Relaxed structures: F-43m SiGe(110) on I41/amd HfSiO4(101)

4 cells of SiGe(110) on 3 of HfSiO4(101), with [001] along [1-1-1]; the film is strained by +2.7% and −1.9% in the plane and +0.0% along its normal. The learned potential PET-MAD placed the film on the substrate, for up to three pairs of terminations. DFT then relaxed up to 6 Å on each side of the interface, with the rest of the substrate held and the rest of the film rigid, and the same atoms of each slab alone.

The strained slab of F-43m SiGe(110) alone (Ge48H8Si48), relaxed in r2SCAN+rVV10:
104
Lattice="5.5123 0 0 -0.6751 15.8135 0 0 0 38.4" pbc="T T F"
Ge 2.67 0.658 7.697
Ge 2.502 4.61 7.697
Ge 2.334 8.564 7.698
Ge 2.165 12.519 7.697
Si 3.721 2.659 8.482
Si 3.552 6.611 8.482
Si 3.383 10.566 8.482
Si 3.214 14.52 8.482
Si 1.538 0.854 9.869
Ge 0.068 2.776 9.941
Si 1.37 4.807 9.87
Ge -0.101 6.729 9.942
Si 1.201 8.761 9.871
Ge -0.269 10.683 9.942
Si 1.033 12.715 9.871
Ge -0.438 14.636 9.941
Ge 2.865 0.783 11.882
Si 4.163 2.796 11.903
Ge 2.697 4.737 11.883
Si 3.994 6.75 11.903
Ge 2.528 8.691 11.883
Si 3.825 10.704 11.903
Ge 2.359 12.644 11.883
Si 3.656 14.657 11.903
Si 1.496 0.813 13.859
Ge 0.042 2.76 13.859
Si 1.327 4.767 13.859
Ge -0.126 6.714 13.859
Si 1.158 8.72 13.859
Ge -0.295 10.667 13.859
Si 0.989 12.674 13.859
Ge -0.464 14.62 13.859
Ge 2.883 0.784 15.815
Si 4.168 2.79 15.815
Ge 2.714 4.737 15.815
Si 3.999 6.743 15.815
Ge 2.545 8.69 15.815
Si 3.83 10.697 15.815
Ge 2.377 12.644 15.815
Si 3.661 14.65 15.815
Si 1.496 0.813 17.77
Ge 0.042 2.76 17.771
Si 1.327 4.767 17.77
Ge -0.126 6.714 17.771
Si 1.158 8.72 17.77
Ge -0.295 10.667 17.771
Si 0.989 12.674 17.77
Ge -0.464 14.62 17.771
Ge 2.883 0.784 19.727
Si 4.168 2.79 19.726
Ge 2.714 4.737 19.727
Si 3.999 6.743 19.726
Ge 2.545 8.69 19.727
Si 3.83 10.697 19.726
Ge 2.377 12.644 19.727
Si 3.661 14.65 19.726
Si 1.496 0.813 21.682
Ge 0.042 2.76 21.682
Si 1.327 4.767 21.682
Ge -0.126 6.714 21.682
Si 1.158 8.72 21.682
Ge -0.295 10.667 21.682
Si 0.989 12.674 21.682
Ge -0.464 14.62 21.682
Ge 2.883 0.784 23.638
Si 4.168 2.79 23.638
Ge 2.714 4.737 23.638
Si 3.999 6.743 23.638
Ge 2.545 8.69 23.638
Si 3.83 10.697 23.638
Ge 2.377 12.644 23.638
Si 3.661 14.65 23.638
Si 1.496 0.81 25.593
Ge 0.04 2.758 25.592
Si 1.327 4.763 25.593
Ge -0.129 6.711 25.592
Si 1.159 8.717 25.593
Ge -0.298 10.665 25.592
Si 0.99 12.67 25.593
Ge -0.466 14.618 25.592
Ge 2.881 0.778 27.546
Si 4.164 2.786 27.547
Ge 2.712 4.731 27.546
Si 3.995 6.739 27.547
Ge 2.544 8.685 27.546
Si 3.826 10.693 27.547
Ge 2.375 12.638 27.546
Si 3.657 14.646 27.547
Si 1.481 0.813 29.479
Ge 0.063 2.746 29.466
Si 1.312 4.767 29.479
Ge -0.106 6.7 29.466
Si 1.143 8.72 29.479
Ge -0.274 10.653 29.466
Si 0.974 12.673 29.479
Ge -0.443 14.606 29.466
H 2.358 0.871 30.686
H 4.682 2.68 30.716
H 2.189 4.825 30.686
H 4.513 6.633 30.716
H 2.02 8.778 30.686
H 4.345 10.587 30.716
H 1.852 12.732 30.686
H 4.176 14.54 30.716
